Relaxed structures from a DFT study of the aqueous equilibrium [TiO(H3PO4)(H2O)4]²⁺ ⇌ [TiO(H2PO4)(H2O)4]⁺ + H⁺; ligand, in any protonation state: phosphate

They can include metastable forms and fragments. Learned potentials proposed many of the starting structures.

A dissolved species (11 H, 9 O, 1 P and 1 Ti atoms, charge +2, singlet), relaxed in B3LYP-D4 in a continuum of water:
22
pbc="F F F"
Ti -0.148 -1.198 0.622
O 0.328 0.643 1.234
P 0.539 2.075 0.841
O -0.302 2.971 1.806
O 2.061 2.398 1.018
O 0.108 2.376 -0.619
O -0.364 0.059 -1.669
O -0.048 -2.092 1.959
O -0.73 -2.733 -0.66
O 1.797 -1.409 -0.073
O -2.147 -0.627 0.702
H -2.532 -0.105 -0.024
H -0.689 -2.611 -1.624
H -0.235 3.939 1.703
H -0.468 -3.651 -0.469
H 0.277 -0.228 -2.341
H -0.088 1.537 -1.163
H 2.041 -1.087 -0.958
H -1.238 -0.039 -2.083
H 2.289 -2.234 0.081
H 2.374 3.274 0.725
H -2.826 -1.26 0.993

A dissolved species (13 H, 10 O, 1 P and 1 Ti atoms, charge +2, singlet), relaxed in B3LYP-D4 in a continuum of water:
25
pbc="F F F"
Ti 0.246 0.174 -0.637
O -0.838 0.086 1.13
P -0.589 0.872 2.39
O -0.164 2.341 2.077
O 0.487 0.159 3.279
O -1.83 1.082 3.304
O 0.875 1.654 -0.328
O -1.804 0.768 -1.054
O -0.52 -1.921 -0.944
O 0.107 0.587 -2.768
O 1.958 -0.701 -1.643
O 1.586 -0.795 0.899
H 0.302 2.402 1.199
H 1.144 -0.316 2.716
H -2.165 0.305 3.79
H -2.405 0.562 -0.319
H -2.248 0.491 -1.872
H -1.458 -2.125 -0.798
H -0.243 -2.446 -1.711
H -0.4 -0.043 -3.31
H -0.221 1.472 -3.001
H 2.198 -1.626 -1.465
H 1.957 -0.589 -2.608
H 1.489 -1.764 0.915
H 2.535 -0.629 0.761

A dissolved species (11 H, 9 O, 1 P and 1 Ti atoms, charge +2, singlet), relaxed in B3LYP-D4 in a continuum of water:
22
pbc="F F F"
Ti 0.4 -0.848 -0.98
O -0.016 -0.637 3.19
P 0.753 0.256 2.158
O -0.04 1.564 1.897
O 0.965 -0.563 0.919
O 2.153 0.641 2.733
O 1.636 0.73 -1.524
O 1.302 -2.089 -1.469
O -1.146 1.184 -0.414
O -1.254 -1.883 -0.254
O -0.628 -0.566 -2.769
H -0.329 -0.209 4.01
H -0.566 1.542 1.025
H 2.179 1.14 3.572
H 2.199 0.662 -2.314
H 1.324 1.65 -1.468
H -2.095 0.971 -0.391
H -1.058 1.919 -1.045
H -1.538 -2.708 -0.685
H -2.059 -1.396 -0.006
H -1.453 -0.051 -2.792
H -0.728 -1.307 -3.391

A dissolved species (11 H, 9 O, 1 P and 1 Ti atoms, charge +2, singlet), relaxed in B3LYP-D4 in a continuum of water:
22
pbc="F F F"
Ti 0.533 -0.963 0.799
O -0.026 0.932 1.089
P -0.589 2.172 0.461
O 0.548 3.248 0.433
O -1.126 1.938 -0.976
O -1.768 2.679 1.353
O -0.256 -0.408 -1.636
O 1.045 -1.451 2.245
O 0.884 -2.753 -0.204
O 2.318 -0.246 0.01
O -1.476 -1.492 0.945
H -2.066 -1.374 0.181
H 0.483 -2.922 -1.074
H 0.358 4.092 -0.02
H 0.89 -3.594 0.284
H 0.453 -0.426 -2.3
H -2.222 3.499 1.083
H 2.359 0.062 -0.912
H -0.937 -1.02 -1.963
H 3.156 -0.701 0.2
H -0.828 1.051 -1.379
H -1.733 -2.322 1.382

A dissolved species (11 H, 9 O, 1 P and 1 Ti atoms, charge +2, singlet), relaxed in B3LYP-D4 in a continuum of water:
22
pbc="F F F"
Ti 0.011 -0.69 0.602
O 0.168 -0.914 -1.23
P 0.1 -0.154 -2.594
O 0.382 -0.952 -3.794
O -1.384 0.426 -2.5
O 1.093 1.069 -2.48
O -0.345 -2.295 1.173
O 2.002 -0.924 0.962
O -1.866 0.024 0.185
O -0.351 0.013 2.513
O 0.617 1.372 0.354
H -1.698 0.957 -3.253
H -0.487 0.954 2.718
H 2.692 -0.27 0.749
H -0.86 -0.512 3.155
H -0.09 2.038 0.431
H -0.394 -2.821 1.992
H -2.029 0.33 -0.736
H 1.372 1.718 0.863
H 1.079 1.502 -1.599
H 2.325 -1.483 1.69
H -2.337 0.612 0.8

A dissolved species (13 H, 10 O, 1 P and 1 Ti atoms, charge +2, singlet), relaxed in B3LYP-D4 in a continuum of water:
25
pbc="F F F"
Ti -0.139 -0.663 -0.673
O -0.18 -0.093 1.166
P -0.055 1.083 2.146
O 1.39 1.658 1.776
O -0.241 0.813 3.581
O -1.113 2.117 1.538
O 1.393 0.867 -0.897
O -0.541 -2.69 -0.254
O -1.148 1.198 -1.111
O 0.102 -0.886 -2.399
O 1.694 -1.64 -0.107
O -2.239 -0.986 -0.643
H 1.722 2.392 2.323
H -1.265 2.936 2.043
H 1.681 1.27 -0.049
H 2.199 0.575 -1.354
H 0.248 -3.251 -0.159
H -1.187 -3.172 -0.799
H -0.626 1.751 -1.718
H -1.296 1.746 -0.308
H 0.476 -0.47 -3.194
H 2.182 -1.19 0.606
H 2.331 -1.772 -0.832
H -2.625 -1.405 0.146
H -2.763 -0.187 -0.829

A dissolved species (11 H, 9 O, 1 P and 1 Ti atoms, charge +2, singlet), relaxed in B3LYP-D4 in a continuum of water:
22
pbc="F F F"
Ti 0.422 0.076 -0.806
O 1.248 0.335 0.834
P 1.032 0.221 2.376
O 2.163 0.628 3.219
O 0.633 -1.321 2.474
O -0.259 1.066 2.717
O 1.767 -0.086 -1.899
O -1.489 0.408 0.137
O -0.823 -0.458 -2.367
O 0.166 -1.862 -0.181
O 0.234 2.062 -1.199
H 0.451 -1.677 3.362
H -0.977 0.975 2.055
H 1.978 -0.119 -2.849
H -2.033 -0.379 0.323
H -2.095 1.081 -0.221
H -1.754 -0.715 -2.246
H -0.483 -0.918 -3.154
H -0.535 -2.425 -0.554
H 0.218 -2.022 0.789
H 0.512 2.449 -2.048
H -0.376 2.679 -0.759

A dissolved species (9 H, 8 O, 1 P and 1 Ti atoms, charge +2, singlet), relaxed in B3LYP-D4 in a continuum of water:
19
pbc="F F F"
Ti -0.016 1.352 0.34
O 1.219 -1.985 -0.937
P -0.103 -1.417 -1.548
O -0.236 -0.006 -1.068
O -0.069 -1.389 -3.102
O -1.303 -2.348 -1.191
O -0.022 2.798 -0.362
O -2.013 1.103 0.782
O 0.323 1.873 2.306
O 1.981 0.769 0.381
H 1.445 -2.917 -1.118
H -0.038 -2.243 -3.574
H -1.429 -2.578 -0.251
H -2.318 0.285 1.213
H -2.531 1.838 1.157
H 0.375 1.198 3.005
H -0.1 2.661 2.689
H 2.226 -0.168 0.278
H 2.612 1.174 1

A dissolved species with 12 outer waters (35 H, 21 O, 1 P and 1 Ti atoms, charge +2, singlet), relaxed in B3LYP-D4 in a continuum of water:
58
pbc="F F F"
Ti 1.078 -0.483 -0.216
O 1.599 1.574 3.65
P 1.771 1.814 2.137
O 0.626 2.746 1.618
O 1.766 0.524 1.331
O 3.128 2.551 2
O 1.669 0.942 -1.581
O 2.211 -1.614 -0.49
O -0.798 1.349 0.074
O -0.164 -1.552 1.049
O -0.302 -1.091 -1.725
H 0.611 1.387 3.963
H -0.013 2.269 0.96
H 3.429 2.635 1.014
H 2.189 0.57 -2.372
H 0.928 1.506 -1.952
H -1.571 0.983 0.547
H -1.037 1.688 -0.818
H -0.576 -2.34 0.61
H -0.901 -1.026 1.485
H -0.956 -0.434 -2.016
H -0.796 -1.931 -1.451
O -2.015 -0.013 2.134
H -2.849 -0.429 2.396
H -1.641 0.397 2.953
O 3.719 2.616 -0.489
H 3.64 3.499 -0.883
H 3.007 2.079 -0.904
O -1.102 0.498 -4.52
H -0.47 -0.238 -4.482
H -1.974 0.076 -4.456
O 2.995 -0.127 -3.542
H 2.453 -0.93 -3.739
H 2.995 0.395 -4.359
O 0.885 -4.583 -2.104
H 1.084 -3.867 -2.749
H 0.662 -5.356 -2.644
O -0.813 1.237 4.271
H -1.13 2.171 4.167
H -1.009 0.954 5.203
O -1.119 -3.335 -0.729
H -0.466 -3.923 -1.187
H -2.013 -3.75 -0.81
O 1.273 -2.273 -3.708
H 0.805 -2.367 -4.552
H 0.644 -1.807 -3.112
O -1.233 3.819 3.562
H -0.613 3.652 2.825
H -2.073 4.049 3.137
O -3.594 -4.479 -0.944
H -3.971 -4.738 -0.088
H -4.261 -3.896 -1.338
O -1.318 0.372 6.789
H -2.038 0.851 7.229
H -0.553 0.491 7.375
O -0.507 2.177 -2.479
H -0.776 1.617 -3.253
H -0.515 3.096 -2.786

A dissolved species with 12 outer waters (35 H, 21 O, 1 P and 1 Ti atoms, charge +2, singlet), relaxed in B3LYP-D4 in a continuum of water:
58
pbc="F F F"
Ti 0.168 -0.754 0.152
O 0.671 0.61 4.476
P 0.918 0.834 2.97
O 0.217 2.17 2.546
O 0.404 -0.298 2.1
O 2.455 0.994 2.804
O 1.513 0.673 -0.393
O 1.151 -2.06 0.037
O -1.115 1.587 0.449
O -1.642 -1.548 0.683
O -0.566 -0.647 -1.759
H -0.31 0.683 4.842
H -0.356 2.043 1.7
H 2.908 0.183 2.358
H 2.365 0.386 -0.861
H 1.16 1.483 -0.856
H -2.072 1.361 0.435
H -0.883 2.111 -0.351
H -1.909 -2.431 0.271
H -2.42 -0.929 0.625
H -1.517 -0.446 -1.966
H -0.242 -1.328 -2.421
O -3.138 -0.108 -2.372
H -3.235 0.631 -2.994
H -3.592 -0.856 -2.793
O 3.47 -1.115 1.733
H 2.811 -1.502 1.124
H 4.261 -0.959 1.192
O 0.319 -4.293 -1.326
H 0.843 -5.104 -1.243
H 0.752 -3.62 -0.751
O -1.652 0.881 5.395
H -2.28 0.25 5.01
H -1.892 1.768 5.017
O 3.671 -0.012 -1.654
H 3.464 -0.714 -2.328
H 4.352 -0.399 -1.082
O -2.217 -3.879 -0.362
H -1.354 -4.151 -0.757
H -2.834 -3.82 -1.108
O -1.825 3.318 4.246
H -2.59 3.537 3.692
H -1.116 3.08 3.615
O 1.286 5.197 -0.873
H 2.167 5.378 -1.24
H 0.74 5.943 -1.17
O 3.078 -1.901 -3.497
H 2.115 -2.113 -3.524
H 3.305 -1.628 -4.398
O 0.302 2.759 -1.531
H 0.66 3.666 -1.35
H 0.158 2.705 -2.487
O -3.516 0.322 0.293
H -3.62 0.214 -0.682
H -4.405 0.391 0.672
O 0.385 -2.51 -3.364
H 0.339 -3.303 -2.774
H -0.111 -2.733 -4.167

A dissolved species with 12 outer waters (37 H, 22 O, 1 P and 1 Ti atoms, charge +2, singlet), relaxed in B3LYP-D4 in a continuum of water:
61
pbc="F F F"
Ti 1.297 -1.786 -0.986
O 1.269 -0.807 2.88
P 1.98 0.04 1.774
O 0.983 1.168 1.307
O 2.374 -0.845 0.625
O 3.221 0.725 2.377
O 2.264 0.001 -1.771
O 2.53 -2.772 -1.393
O -0.383 -0.24 -0.388
O -0.189 -3.285 -1.332
O 0.551 -1.465 -2.962
H 0.29 -0.604 3.17
H 0.346 0.787 0.613
H 3.083 1.358 3.21
H 1.738 0.764 -2.137
H 2.844 0.367 -1.086
H -1.144 -0.538 0.177
H -0.798 0.304 -1.105
H -1.143 -3.053 -1.179
H -0.133 -3.714 -2.227
H -0.427 -1.436 -3.101
H 0.965 -0.879 -3.649
O 0.719 -2.768 0.905
H 0.804 -2.309 1.762
H -0.106 -3.276 0.917
O 0.118 -4.394 -3.767
H 0.358 -3.589 -4.254
H -0.686 -4.718 -4.204
O 0.907 1.992 -2.946
H 1.098 2.916 -2.731
H -0.052 1.845 -2.756
O -1.137 -0.492 3.571
H -1.333 -1.116 4.287
H -1.358 0.422 3.928
O -1.626 1.946 4.475
H -0.902 2.48 4.057
H -2.452 2.319 4.13
O -2.766 -2.623 -0.91
H -2.777 -2.098 -0.077
H -3.405 -3.342 -0.795
O -1.605 1.182 -2.35
H -1.957 0.379 -2.806
H -2.371 1.72 -2.099
O -2.469 -0.885 1.199
H -3.124 -0.171 1.163
H -2.053 -0.815 2.093
O -2.161 -1.297 -3.246
H -2.625 -1.617 -4.034
H -2.532 -1.792 -2.478
O 1.572 0.149 -4.872
H 1.014 0.161 -5.664
H 1.363 0.981 -4.392
O 2.847 2.305 4.283
H 1.966 2.698 4.033
H 2.706 1.851 5.129
O 0.496 3.155 3.287
H 0.58 2.624 2.47
H 0.441 4.102 3.005
O 0.336 5.81 2.64
H 1.094 6.138 2.129
H -0.438 6.04 2.102

A dissolved species with 12 outer waters (37 H, 22 O, 1 P and 1 Ti atoms, charge +2, singlet), relaxed in B3LYP-D4 in a continuum of water:
61
pbc="F F F"
Ti 0.904 -0.539 -1.196
O 1.96 -0.097 2.572
P 2.486 0.771 1.388
O 1.588 2.055 1.274
O 2.453 -0.056 0.133
O 3.928 1.255 1.671
O 1.772 1.249 -1.966
O 1.786 -1.575 -2.12
O -0.374 0.988 -0.093
O -0.918 -1.704 -1.341
O -0.31 0.152 -3.022
H 1.425 0.37 3.351
H 0.732 1.838 0.787
H 4.154 1.546 2.633
H 1.246 2.09 -2.077
H 2.291 1.079 -2.791
H -1.06 0.576 0.513
H -0.911 1.538 -0.718
H -1.7 -1.275 -0.958
H -1.172 -2.013 -2.25
H -0.694 -0.599 -3.538
H 0.227 0.656 -3.653
O 0.636 -1.747 0.592
H 1.038 -1.421 1.418
H -0.248 -2.126 0.839
O -1.891 0.27 4
H -2.159 0.291 3.046
H -2.595 0.721 4.492
O -2.351 -0.003 1.343
H -3.101 0.286 0.774
H -2.307 -0.987 1.302
O 3.161 0.149 -4.021
H 2.819 -0.672 -3.616
H 2.747 0.185 -4.897
O -1.209 -2.212 -3.939
H -0.396 -2.73 -4.18
H -1.945 -2.541 -4.475
O -1.442 -2.457 4.213
H -1.657 -1.496 4.269
H -2.098 -2.9 4.771
O 0.672 0.945 4.443
H 0.768 1.911 4.439
H -0.296 0.767 4.293
O 4.538 1.953 4.047
H 4.27 2.865 4.245
H 4.066 1.405 4.696
O 0.39 3.525 -2.235
H 0.615 4.144 -1.523
H -0.54 3.269 -2.069
O 1.215 -3.359 -4.154
H 1.737 -3.133 -4.938
H 1.536 -2.751 -3.447
O -2.02 2.11 -1.946
H -2.843 1.789 -1.514
H -1.695 1.37 -2.499
O -1.723 -2.649 1.53
H -2.164 -3.452 1.216
H -1.661 -2.719 2.519
O -4.169 1.038 -0.49
H -4.689 0.387 -0.988
H -4.823 1.672 -0.154

A dissolved species (10 H, 9 O, 1 P and 1 Ti atoms, charge +1, singlet), relaxed in B3LYP-D4 in a continuum of water:
21
pbc="F F F"
Ti 1.029 -0.741 -0.014
O -2.736 -1.417 2.395
P -2.009 -0.735 1.307
O -0.533 -1.121 1.091
O -2.077 0.837 1.494
O -2.613 -1.042 -0.154
O -0.074 1.629 -0.119
O 2.215 0.26 -1.412
O 1.879 -2.119 0.018
O 2.008 0.242 1.532
O -0.289 -1.037 -1.648
H -1.409 1.304 0.92
H -3.557 -0.841 -0.277
H -0.373 1.866 -1.012
H 0.477 2.374 0.174
H 1.903 1.064 -1.862
H 2.772 -0.232 -2.038
H 1.881 1.191 1.701
H 2.932 0.028 1.745
H -0.185 -0.483 -2.439
H -1.242 -1.028 -1.403

A dissolved species (8 H, 8 O, 1 P and 1 Ti atoms, charge +1, singlet), relaxed in B3LYP-D4 in a continuum of water:
18
pbc="F F F"
Ti 0.414 -1.099 -0.136
O 0.204 2.465 -0.98
P -1.084 1.761 -0.731
O -0.931 0.263 -0.437
O -1.902 2.295 0.518
O -2.009 1.956 -2.004
O 1.764 0.339 -0.784
O 0.29 -2.189 -1.323
O 2.078 -1.808 0.89
O -0.787 -1.938 1.328
H -2.131 3.241 0.491
H -2.898 1.562 -1.947
H 2.665 0.402 -0.425
H 1.383 1.26 -0.881
H 2.194 -2.767 1.01
H 2.385 -1.378 1.708
H -0.727 -2.889 1.525
H -0.907 -1.477 2.178

A dissolved species (10 H, 9 O, 1 P and 1 Ti atoms, charge +1, singlet), relaxed in B3LYP-D4 in a continuum of water:
21
pbc="F F F"
Ti -0.476 -0.162 0.074
O -0.705 1.608 0.956
P -0.752 2.478 -0.346
O -0.621 1.269 -1.327
O -1.896 3.394 -0.52
O 0.586 3.344 -0.422
O 0.039 -2.279 0.344
O 1.632 0.015 -0.199
O -0.416 -1.108 -1.858
O -2.155 -0.71 0.285
O 0.125 -0.376 2.114
H 0.337 0.47 2.544
H 2.256 -0.469 0.366
H 1.405 2.828 -0.32
H 0.973 -2.502 0.493
H 0.806 -1.018 2.378
H 0.069 -1.946 -1.937
H -2.583 -1.547 0.04
H -0.466 -2.744 1.032
H 1.989 -0.01 -1.103
H -0.146 -0.534 -2.593

A dissolved species (10 H, 9 O, 1 P and 1 Ti atoms, charge +1, singlet), relaxed in B3LYP-D4 in a continuum of water:
21
pbc="F F F"
Ti 1.012 -0.759 -0.028
O -2.688 -1.351 2.496
P -1.99 -0.707 1.366
O -0.518 -1.098 1.131
O -2.06 0.869 1.496
O -2.627 -1.069 -0.068
O -0.144 1.593 -0.242
O 2.124 0.174 -1.536
O 1.894 -2.114 0.07
O 2.011 0.338 1.423
O -0.333 -1.157 -1.613
H -1.422 1.316 0.874
H -3.573 -0.867 -0.177
H -0.482 1.761 -1.137
H 0.398 2.368 -0.022
H 2.038 1.128 -1.701
H 3.056 -0.066 -1.673
H 1.883 1.298 1.517
H 2.941 0.146 1.633
H -0.236 -0.674 -2.451
H -1.283 -1.128 -1.358

A dissolved species with 12 outer waters (34 H, 21 O, 1 P and 1 Ti atoms, charge +1, singlet), relaxed in B3LYP-D4 in a continuum of water:
57
pbc="F F F"
Ti 1.156 -0.897 0.53
O -1.555 -1.348 4.14
P -1.366 -1.085 2.689
O 0.083 -1.137 2.173
O -1.946 0.353 2.334
O -2.116 -2.117 1.749
O -0.724 0.957 0.142
O 1.707 -0.19 -1.35
O 2.35 -2.008 0.672
O 2.112 0.701 1.343
O -0.343 -2.008 -0.404
H -1.611 0.655 1.424
H -3.109 -2.278 1.942
H -1.116 0.998 -0.766
H -0.293 1.822 0.311
H 1.401 0.712 -1.648
H 2.701 -0.203 -1.488
H 1.681 1.603 1.332
H 3.098 0.797 1.152
H -0.701 -1.827 -1.337
H -1.113 -2.192 0.176
O -0.695 2.6 3.58
H -1.353 3.268 3.828
H -1.217 1.828 3.276
O 4.664 0.767 0.77
H 5.047 1.649 0.647
H 4.671 0.35 -0.124
O -1.498 1.099 -2.458
H -2.27 1.64 -2.752
H -0.691 1.624 -2.637
O 3.565 -3.079 -1.645
H 2.866 -2.959 -2.318
H 3.117 -2.858 -0.799
O -1.24 -1.59 -2.801
H -1.342 -0.607 -2.811
H -0.41 -1.779 -3.287
O 0.728 2.958 1.308
H 0.23 2.981 2.167
H 1.117 3.835 1.178
O -3.734 2.487 -3.24
H -3.63 2.992 -4.062
H -4.027 3.145 -2.588
O 4.325 -0.463 -1.669
H 4.722 -0.158 -2.499
H 4.253 -1.451 -1.736
O -4.583 -2.562 2.343
H -5.186 -1.899 1.973
H -4.548 -2.376 3.319
O 1.454 -2.108 -3.437
H 1.858 -1.783 -4.256
H 1.537 -1.367 -2.8
O 1.022 2.24 -2.24
H 1.636 2.582 -2.909
H 1.025 2.898 -1.525
O -4.06 -2.094 4.965
H -4.5 -1.334 5.374
H -3.146 -1.781 4.751

A dissolved species with 12 outer waters (34 H, 21 O, 1 P and 1 Ti atoms, charge +1, singlet), relaxed in B3LYP-D4 in a continuum of water:
57
pbc="F F F"
Ti 0.687 -1.18 0.377
O -2.903 -1.486 3.131
P -2.277 -1.015 1.874
O -0.796 -1.386 1.658
O -2.377 0.572 1.786
O -2.973 -1.577 0.562
O -0.524 1.197 0.1
O 1.741 -0.424 -1.193
O 1.5 -2.603 0.498
O 1.779 -0.03 1.646
O -0.758 -1.666 -1.058
H -1.733 0.95 1.1
H -3.973 -1.381 0.449
H -0.66 1.43 -0.849
H 0.145 1.833 0.44
H 1.917 0.529 -1.444
H 2.409 -1.029 -1.6
H 1.841 0.95 1.446
H 2.692 -0.349 1.939
H -0.726 -1.311 -1.994
H -1.687 -1.657 -0.737
O -5.485 -1.125 0.27
H -5.835 -0.701 1.102
H -5.646 -0.48 -0.436
O -6.317 -0.035 2.588
H -7.202 0.36 2.559
H -5.701 0.715 2.783
O 3.802 -3.492 1.698
H 2.969 -3.279 1.216
H 4.412 -3.817 1.018
O -0.557 -0.759 -3.533
H 0.279 -1.176 -3.879
H -1.266 -1.043 -4.13
O -4.453 1.917 3.065
H -3.684 1.528 2.594
H -4.645 2.744 2.598
O 1.699 -1.984 -4.359
H 2.221 -2.242 -3.568
H 2.29 -1.414 -4.874
O 3.118 -2.569 -1.994
H 2.746 -2.972 -1.187
H 4.079 -2.678 -1.93
O -0.558 1.794 -2.573
H -0.593 0.92 -3.036
H -1.188 2.374 -3.027
O 2.031 2.117 -1.837
H 2.664 2.345 -2.535
H 1.13 2.192 -2.238
O 1.738 2.494 0.891
H 1.983 3.319 1.377
H 2.045 2.578 -0.036
O 4.114 -0.893 2.446
H 4.126 -1.849 2.182
H 4.836 -0.48 1.948
O 2.366 4.722 2.344
H 1.863 5.512 2.092
H 3.296 4.992 2.27
